Relaxed crystal structures

Mn2As2O7 (C2), relaxed in r2SCAN+U:
{"group": "C2", "cell": {"a": 6.779, "b": 8.784, "c": 4.819, "beta": 102.82}, "sites": [["Mn", "2b", 0, 0.31, 0.5], ["Mn", "2b", 0, 0.6955, 0.5], ["As", "4c", 0.229, 0.0078, 0.9056], ["O", "2a", 0, 0.037, 0], ["O", "4c", 0.3937, 1.0019, 0.2215], ["O", "4c", 0.2411, 0.1652, 0.712], ["O", "4c", 0.2256, 0.8477, 0.7174]]}

MnAs2O4 (P21), relaxed in r2SCAN+U:
{"group": "P2_1", "cell": {"a": 4.609, "b": 5.233, "c": 9.094, "beta": 93.96}, "sites": [["Mn", "2a", 0.7579, 0, 0.0026], ["As", "2a", 0.0184, 0.2987, 0.3154], ["As", "2a", 0.5203, 0.7197, 0.3087], ["O", "2a", 0.0208, 0.2478, 0.1239], ["O", "2a", 0.5188, 0.7478, 0.1161], ["O", "2a", 0.1436, 0.6277, 0.3135], ["O", "2a", 0.6435, 0.3909, 0.3248]]}

Mn2As2O5 (C2), relaxed in r2SCAN+U:
{"group": "C2", "cell": {"a": 12.611, "b": 4.892, "c": 5.056, "beta": 99.38}, "sites": [["Mn", "4c", 0.7533, 0.13, 0.2394], ["As", "4c", 0.9164, 0.1784, 0.7535], ["O", "2a", 0, -0.0334, 0], ["O", "4c", 0.8309, 0.3174, 0.9676], ["O", "4c", 0.8292, 0.9277, 0.5885]]}

MnAs2O4 (I-4), relaxed in r2SCAN+U:
{"group": "I-4", "cell": {"a": 9.487, "c": 5.932}, "sites": [["Mn", "2c", 0, 0.5, 0.25], ["Mn", "2d", 0, 0.5, 0.75], ["As", "8g", 0.1912, 0.9238, 0.1251], ["O", "8g", 0.1291, 0.1039, 0.1306], ["O", "8g", 0.3582, 0.9533, 0.0026]]}
